Relaxed surfaces of Ca8Hf3GeO16 (P21/m)

Miller indices refer to the conventional cell with roughly a = 11.4 Å, b = 6.5 Å, c = 9.5 Å, beta = 88.2°. A slab's termination, or an adsorbate's site, needn't be the most stable one. Unless it was free, the lattice is the bulk crystal's, which may come from another functional.

A (100) slab (16 Ca, 2 Ge, 6 Hf and 32 O atoms), relaxed in r2SCAN:
56
Lattice="6.598 0 0 0 9.6318 0 0 0 27.9693" pbc="T T F"
O 1.65 2.299 7.711
Ca 0.061 3.511 8.844
Ca 3.238 3.511 8.844
Ge 1.65 0.953 8.866
O 1.65 8.84 8.873
O 0.128 1.253 9.759
O 3.171 1.253 9.759
O 0.007 5.786 9.786
O 3.292 5.786 9.786
O 4.949 3.543 10.304
O 1.65 3.579 10.403
Ca 0.053 8.64 10.547
Ca 3.246 8.64 10.547
Hf 1.65 5.526 11.038
Hf 4.949 5.499 11.021
O 4.949 7.469 11.622
Ca 3.303 2.474 11.669
Ca 6.594 2.474 11.669
O 1.65 7.461 11.737
O 3.314 5.096 12.412
O 6.583 5.096 12.412
O 0 0.271 12.684
O 3.299 0.271 12.684
O 1.65 2.618 13.317
O 4.949 2.615 13.303
Ca 3.302 7.232 13.468
Ca 6.595 7.232 13.468
Hf 1.65 0.681 13.985
Hf 4.949 0.683 13.984
Ca 0.003 3.764 14.502
Ca 3.296 3.764 14.502
O 1.65 8.38 14.667
O 4.949 8.377 14.652
O 0 1.093 15.285
O 3.299 1.093 15.285
O 0.015 5.899 15.557
O 3.284 5.899 15.557
O 4.949 3.534 16.232
O 1.65 3.526 16.347
Ca 0.004 8.521 16.3
Ca 3.295 8.521 16.3
Hf 1.65 5.497 16.949
Hf 4.949 5.469 16.931
Ca 3.352 2.355 17.422
Ca 6.545 2.355 17.422
O 4.949 7.416 17.567
O 1.65 7.452 17.665
O 3.427 0.111 18.211
O 6.47 0.111 18.211
O 3.306 5.21 18.184
O 6.591 5.21 18.184
Ge 4.949 0.411 19.103
O 4.949 2.156 19.096
Ca 3.36 7.484 19.125
Ca 6.537 7.484 19.125
O 4.949 8.697 20.258

A (110) slab (32 Ca, 4 Ge, 12 Hf and 64 O atoms), relaxed in r2SCAN with the first 43 atoms held:
112
Lattice="9.6318 0 0 0.4545 13.2711 0 0 0 26.6478" pbc="T T F"
Hf 5.024 5.082 11.207
Hf 5.517 11.619 11.151
Ca 3.313 2.093 11.395
Ca 3.356 8.707 11.41
O 6.909 5.765 11.599
O 7.412 12.32 11.552
O 1.115 9.741 11.736
O 0.66 2.824 11.828
O 5.485 3.119 11.98
O 6.015 9.714 11.97
O 2.133 0.234 12.231
O 1.987 6.926 12.264
Ge 9.835 7.067 12.344
Ca 8.08 3.814 12.367
Ca 8.617 10.489 12.429
Hf 0.221 0.892 12.608
Ca 1.924 4.551 12.829
Ca 2.461 11.26 12.831
O 7.949 1.553 12.987
O 8.562 8.153 12.967
O 9.426 5.526 13.124
O 5.056 11.945 13.235
O 4.526 5.339 13.265
O 9.881 12.226 13.413
O 3.588 9.319 13.635
O 3.147 2.734 13.664
Ca 7.228 12.968 13.824
Ca 7.184 6.331 13.85
Hf 5.503 9.984 14.016
Hf 5.038 3.436 14.066
Ca 3.356 7.09 14.232
Ca 3.313 0.452 14.259
O 6.953 4.101 14.447
O 7.394 10.686 14.418
O 0.66 1.195 14.67
O 5.485 1.475 14.848
O 6.015 8.082 14.818
O 1.115 7.894 14.959
O 1.978 5.268 15.116
O 2.592 11.868 15.095
Ca 8.08 2.161 15.251
Ca 8.617 8.87 15.254
Hf 0.688 12.529 15.474
O 4.611 2.074 7.91
O 4.816 8.743 7.935
O 3.336 5.917 7.958
O 3.745 12.461 7.978
Ca 6.557 2.911 8.201
Ca 6.854 9.478 8.212
Ca 3.32 10.318 8.413
Hf 4.877 0.194 8.518
Ca 3.144 3.712 8.461
O 6.894 0.704 8.602
Hf 4.955 6.844 8.556
O 6.997 7.296 8.702
O 0.59 4.408 9.018
O 1.017 11.214 9.123
O 5.661 4.83 9.174
O 6.191 11.448 9.16
O 2.054 1.867 9.4
O 1.932 8.604 9.366
Ca 8.1 5.465 9.513
Ca 8.516 12.225 9.49
Ca 1.834 6.282 9.689
Ca 2.377 12.904 9.845
Hf 0.308 2.642 9.898
O 7.931 3.146 10.029
Ge 0.715 9.697 10.002
O 8.552 9.744 9.956
O 4.595 0.353 10.496
O 4.542 7.021 10.496
O 9.357 0.631 10.561
O 9.399 6.959 10.631
O 3.634 10.942 10.717
O 3.139 4.382 10.765
Ca 6.828 1.336 10.977
Ca 7.23 7.978 10.951
Ca 1.92 2.97 15.715
Ca 2.511 9.614 15.732
Ge 0.747 6.382 15.81
O 8.599 6.498 15.899
O 8.425 13.203 15.885
O 4.443 3.652 16.065
O 5.006 10.255 16.066
O 9.861 10.571 16.206
O 9.397 3.533 16.449
O 3.079 1.167 16.688
O 3.577 7.768 16.653
Hf 5.595 8.177 16.727
Hf 5.085 1.655 16.763
Ca 7.191 4.655 16.887
Ca 7.145 11.295 16.872
Ca 3.763 12.022 17.115
Ca 3.451 5.376 17.172
O 7.339 8.955 17.291
O 6.784 2.434 17.369
O 5.774 6.34 17.448
O 1.239 6.521 17.511
O 1.251 12.793 17.523
O 5.814 13.085 17.484
O 1.942 3.663 18.091
O 2.563 10.338 18.058
Ca 7.987 0.639 18.201
Ge 0.134 3.741 18.188
Hf 0.512 10.795 18.18
Ca 8.666 7.246 18.278
Ca 1.771 1.327 18.512
Ca 2.312 8.193 18.575
O 8.689 4.998 18.711
O 8.515 11.739 18.69
O 0.333 8.965 18.943
O 9.476 2.173 18.981

A (101) slab (32 Ca, 4 Ge, 12 Hf and 64 O atoms), relaxed in r2SCAN:
112
Lattice="6.598 0 0 0 14.7245 0 0 0 31.6125" pbc="T T F"
O 1.65 4.398 7.592
O 4.949 1.475 8.487
O 1.65 1.386 8.567
Ca 0.058 2.999 8.595
Ca 3.241 2.999 8.595
Ge 1.65 5.582 8.861
O 1.65 7.336 8.991
Ca 3.309 0.08 9.301
Ca 6.588 0.08 9.301
O 0.01 12.275 9.65
O 3.289 12.275 9.65
O 0.144 5.173 9.747
O 3.155 5.173 9.747
Hf 1.65 11.099 10.213
Hf 4.949 11.115 10.222
O 3.32 9.775 10.452
O 6.577 9.775 10.452
Ca 0.055 7.447 10.622
Ca 3.244 7.447 10.622
O 3.306 2.365 10.922
O 6.592 2.365 10.922
O 1.65 14.528 11.077
O 4.949 14.537 11.06
Ca 0 4.649 11.916
Ca 3.299 4.649 11.916
O 4.949 6.466 11.937
Hf 1.65 1.654 11.992
Hf 4.949 1.659 12.007
O 1.65 6.478 11.991
O 1.65 11.622 12.072
O 4.949 11.613 12.071
Ca 3.308 13.449 12.198
Ca 6.589 13.449 12.198
O 1.65 3.431 13.044
O 4.949 3.432 13.048
O 0.007 0.908 13.19
O 3.292 0.908 13.19
Ca 0.02 10.509 13.34
Ca 3.279 10.509 13.34
O 3.3 8.274 13.69
O 6.597 8.274 13.69
Hf 1.65 6.958 13.985
Hf 4.949 6.958 13.952
O 3.301 5.639 14.408
O 6.596 5.639 14.408
O 3.506 12.742 14.372
O 6.392 12.742 14.372
Ca 0.003 3.233 14.705
Ca 3.296 3.233 14.705
O 1.65 10.507 15.041
O 4.949 10.497 15.074
Ge 4.949 12.268 15.288
Ca 0.02 0.18 15.407
Ca 3.279 0.18 15.407
O 4.949 1.816 15.631
O 1.65 1.826 15.653
O 1.65 7.473 15.981
O 4.949 7.462 15.959
Ca 3.319 9.108 16.205
Ca 6.578 9.108 16.205
Ge 1.65 11.745 16.325
O 1.65 13.515 16.539
O 4.949 13.506 16.572
Ca 3.302 6.056 16.907
Ca 6.595 6.056 16.907
O 0.002 3.649 17.204
O 3.297 3.649 17.204
O 0.207 11.27 17.241
O 3.092 11.27 17.241
Hf 4.949 2.331 17.628
Hf 1.65 2.33 17.66
O 0.001 1.015 17.922
O 3.298 1.015 17.922
Ca 3.319 13.504 18.272
Ca 6.578 13.504 18.272
O 3.306 8.38 18.423
O 6.591 8.38 18.423
O 1.65 5.856 18.565
O 4.949 5.857 18.569
Ca 0.009 10.564 19.415
Ca 3.29 10.564 19.415
O 1.65 12.399 19.541
O 4.949 12.391 19.541
O 4.949 2.81 19.622
Hf 1.65 7.629 19.605
Hf 4.949 7.635 19.621
O 1.65 2.822 19.675
Ca 0 4.639 19.696
Ca 3.299 4.639 19.696
O 4.949 9.485 20.535
O 1.65 9.476 20.552
O 0.006 6.923 20.691
O 3.293 6.923 20.691
Ca 3.354 1.841 20.991
Ca 6.543 1.841 20.991
O 0.021 14.238 21.16
O 3.278 14.238 21.16
Hf 1.65 12.898 21.39
Hf 4.949 12.913 21.399
O 3.443 4.116 21.866
O 6.454 4.116 21.866
O 3.309 11.737 21.963
O 6.588 11.737 21.963
Ca 0.01 9.208 22.312
Ca 3.289 9.208 22.312
O 4.949 1.952 22.621
Ge 4.949 3.706 22.752
Ca 3.357 6.29 23.018
Ca 6.541 6.29 23.018
O 4.949 7.903 23.045
O 1.65 7.814 23.126
O 4.949 4.891 24.021

A (001) slab (32 Ca, 4 Ge, 12 Hf and 64 O atoms), relaxed in r2SCAN with the first 56 atoms held:
112
Lattice="6.598 0 0 0 11.5237 0 0 0 33.3919" pbc="T T F"
O 1.65 3.148 12.282
O 4.949 3.141 12.263
Ca 3.322 10.605 12.331
Ca 6.575 10.605 12.331
Ca 3.3 4.825 12.514
Ca 6.597 4.825 12.514
O 1.65 8.985 12.543
O 4.949 8.96 12.498
O 0.008 1.035 13.579
O 3.291 1.035 13.579
O 0.003 6.824 13.883
O 3.296 6.824 13.883
Hf 1.65 2.265 14.139
Hf 4.949 2.259 14.125
Hf 1.65 8.125 14.396
Hf 4.949 8.119 14.382
O 3.302 3.56 14.638
O 6.595 3.56 14.638
O 3.307 9.349 14.942
O 6.59 9.349 14.942
O 1.65 1.424 16.023
O 4.949 1.398 15.978
Ca 0.001 5.559 16.007
Ca 3.298 5.559 16.007
O 4.949 7.236 16.239
Ca 0.023 11.302 16.19
Ca 3.276 11.302 16.19
O 1.65 7.243 16.258
O 1.65 4.32 17.134
O 4.949 4.316 17.138
Ca 3.312 2.662 17.2
Ca 6.585 2.662 17.2
Ca 3.32 8.347 17.507
Ca 6.577 8.347 17.507
O 1.65 10.128 17.514
O 4.949 10.107 17.522
O 3.507 0.749 18.471
O 6.39 0.749 18.471
O 3.311 6.302 18.691
O 6.586 6.302 18.691
Ge 4.949 11.308 18.842
Hf 1.65 5.006 19.067
Hf 4.949 4.998 19.079
Ge 1.65 10.22 19.303
O 0.012 3.701 19.454
O 3.287 3.701 19.454
O 0.208 9.255 19.674
O 3.091 9.255 19.674
Ca 0.021 1.657 20.639
Ca 3.278 1.657 20.639
O 1.65 11.42 20.624
O 4.949 11.4 20.631
Ca 0.013 7.342 20.945
Ca 3.286 7.342 20.945
O 1.65 5.688 21.007
O 4.949 5.684 21.011
O 1.65 4.46 7.578
O 4.949 4.47 7.579
Ca 3.309 3.118 7.747
Ca 6.588 3.118 7.747
O 1.65 10.242 7.967
O 4.949 10.327 8.043
Ca 3.346 8.867 8.127
Ca 6.551 8.867 8.127
O 3.525 1.191 8.81
O 6.372 1.191 8.81
O 3.314 6.775 9.016
O 6.583 6.775 9.016
Ge 4.949 0.201 9.128
Hf 1.65 5.426 9.352
Hf 4.949 5.423 9.365
Ge 1.65 10.591 9.717
O 0.011 4.148 9.845
O 3.288 4.148 9.845
O 0.22 9.63 10.167
O 3.079 9.63 10.167
O 4.949 0.265 10.945
O 1.65 0.31 10.981
Ca 0.006 2.044 11.012
Ca 3.293 2.044 11.012
O 1.65 6.06 11.342
O 4.949 6.058 11.348
Ca 0.014 7.689 11.371
Ca 3.285 7.689 11.371
O 4.949 2.749 21.911
O 1.65 2.751 21.918
Ca 3.324 10.211 21.939
Ca 6.574 10.211 21.939
Ca 0 4.451 22.087
Ca 3.299 4.451 22.087
O 4.949 8.58 22.107
O 1.65 8.604 22.153
O 0 0.685 23.261
O 3.3 0.685 23.261
O 0.004 6.496 23.421
O 3.295 6.496 23.421
Hf 1.65 1.968 23.835
Hf 4.949 1.968 23.827
Hf 1.65 7.772 24.041
Hf 4.949 7.759 24.028
O 0.001 3.283 24.251
O 3.298 3.283 24.251
O 3.309 9.039 24.488
O 6.589 9.039 24.488
Ca 0.002 5.287 25.405
Ca 3.297 5.287 25.405
Ca 3.301 11.108 25.363
Ca 6.596 11.108 25.363
O 1.65 0.914 25.559
O 4.949 0.917 25.556
O 1.65 6.591 25.702
O 4.949 6.589 25.688

A (11-1) slab (48 Ca, 6 Ge, 18 Hf and 96 O atoms), relaxed in r2SCAN with the first 82 atoms held:
168
Lattice="11.675 0 0 -3.3538 12.8484 0 0 0 30.681" pbc="T T F"
Ca 10.353 3.514 11.727
Ca 8.814 10.003 11.832
O 7.731 12.077 12.207
Ca 9.146 0.572 12.321
O 6.744 5.042 12.424
O 9.635 5.639 12.388
Ca 7.744 7.119 12.424
O -1.07 11.607 12.41
O 0.863 5.219 12.573
O 4.755 11.311 12.559
Hf 0.973 0.428 12.809
O 8.271 2.758 12.772
O 1.897 10.851 12.817
O 3.892 4.487 13.031
Hf -0.484 6.817 12.994
O 6.913 9.242 12.985
O -0.374 2.026 13.23
O 4.055 8.783 13.243
Ca 4.419 0.126 13.379
O 2.528 1.606 13.414
O 5.42 2.203 13.379
O -1.795 8.486 13.392
Ca 3.017 6.673 13.482
O 1.079 8.016 13.596
Ca -0.004 10.09 13.97
Ca 1.81 3.731 14.076
Hf 3.468 10.645 14.119
Ge 4.942 3.684 14.231
Ca 8.463 4.739 14.2
Ca 6.951 11.21 14.27
O 9.235 0.434 14.659
Ca 7.306 1.764 14.728
O 7.734 6.859 14.793
O -2.931 12.812 14.845
Ca 5.865 8.336 14.882
O -1.011 6.432 15.024
O 2.904 12.509 14.981
O 6.414 3.986 15.206
O 4.645 6.401 15.17
Hf 10.795 1.633 15.258
O 0.036 12.063 15.257
Hf 9.315 8.027 15.423
O 5.045 10.445 15.424
O 3.79 3.259 15.511
O 2.021 5.674 15.475
O 9.445 3.228 15.657
O 2.177 9.999 15.7
Ca 2.569 1.324 15.799
O 8.012 9.696 15.836
O 0.7 2.8 15.888
Ca 1.129 7.896 15.953
O -0.8 9.226 16.022
Ca -1.87 11.298 16.411
Ca -0.028 4.921 16.481
Ge 3.493 5.976 16.45
Ca 6.624 5.929 16.605
Hf 1.613 11.863 16.562
Ca 5.085 12.418 16.711
O 7.356 1.644 17.085
Ca 5.418 2.987 17.199
O 10.23 1.174 17.289
O 3.015 7.457 17.302
O 5.906 8.054 17.267
Ca 4.015 9.534 17.302
O 4.38 0.877 17.438
O 8.809 7.634 17.451
O 1.522 0.418 17.695
Hf 8.919 2.843 17.687
O 4.542 5.173 17.65
O 0.164 6.902 17.909
Hf 7.462 9.232 17.872
O 3.184 11.657 17.864
O 7.572 4.441 18.108
O 0.326 11.198 18.122
Ca 0.691 2.541 18.257
O 10.475 4.021 18.293
O 1.691 4.618 18.257
O 6.151 10.901 18.271
Ca -0.712 9.088 18.36
O -2.65 10.431 18.474
Ca 7.942 12.505 18.849
Ca 9.757 6.145 18.954
O 1.873 3.14 7.646
O 4.851 3.075 7.95
O 5.682 8.676 8.059
O 7.842 2.184 8.18
O 6.386 12.637 8.186
Hf 3.299 4.242 8.309
Ca 6.784 4.377 8.41
O 7.882 6.398 8.536
O 2.093 6.079 8.633
Ca 5.214 10.738 8.614
O 4.885 5.634 8.874
Ge 8.855 1.068 9.02
Ca 5.82 1.511 9.048
Ca 3.829 7.545 8.987
Ca 0.655 2.565 9.251
Hf 7.053 7.991 9.289
Ca -0.861 8.937 9.509
O -1.942 10.903 9.686
O 7.628 0.078 9.923
Ca 9.612 5.886 9.929
Ca 7.871 12.202 9.859
O -0.221 4.482 9.994
O 2.696 3.949 10.249
O 6.711 10.147 10.229
O 0.721 10.383 10.202
O 10.097 1.513 10.253
O 8.421 4.07 10.31
O 3.812 9.67 10.266
O 8.844 8.159 10.413
Hf 1.382 5.644 10.47
Hf -0.494 11.967 10.548
O 4.46 0.38 10.743
O 5.853 3.147 10.653
O 1.458 0.749 10.754
O 0.048 7.313 10.903
O 5.925 7.564 10.901
Ca 2.809 11.602 10.878
Ca 4.862 5.459 11.098
O 2.958 6.817 11.187
Ge 7.285 3.63 11.548
Ca 1.917 8.813 11.535
Ca 3.785 2.482 11.566
Hf 5.357 9.492 11.667
Hf 3.078 0.168 19.014
Ca 6.518 0.847 19.146
Ge 1.149 6.03 19.133
Ca 4.65 7.178 19.115
O 5.477 2.843 19.494
Ca 3.573 4.2 19.583
O 2.51 2.096 19.78
O 8.387 2.346 19.778
Ca 2.272 10.906 19.803
O 6.977 8.911 19.927
O 3.975 9.279 19.938
O 2.582 6.513 20.028
Hf 5.575 10.541 20.133
Hf 7.052 4.016 20.211
O 11.266 1.501 20.268
O 0.014 5.59 20.371
O 5.738 5.711 20.432
O -1.662 8.147 20.428
O 1.269 12.838 20.415
O 4.36 12.125 20.479
O -1.63 12.361 20.452
O 8.656 5.178 20.687
Ca 10.498 3.774 20.752
O 0.806 9.582 20.758
Ca 8.885 10.306 20.822
O 7.023 11.605 20.995
Ca 9.296 0.723 21.172
Hf 1.381 1.669 21.392
Ca 7.78 7.095 21.43
Ca 2.614 8.149 21.633
Ca 4.606 2.115 21.694
Ge -0.42 8.592 21.661
O 3.55 4.026 21.807
O 6.341 3.581 22.048
O 0.552 3.262 22.145
Ca -0.133 11.77 22.067
Ca 1.651 5.283 22.271
Hf 5.136 5.418 22.372
O 0.592 7.476 22.5
O -1.305 9.871 22.495
O 2.753 0.984 22.622
O 3.584 6.585 22.731
O 6.562 6.52 23.035
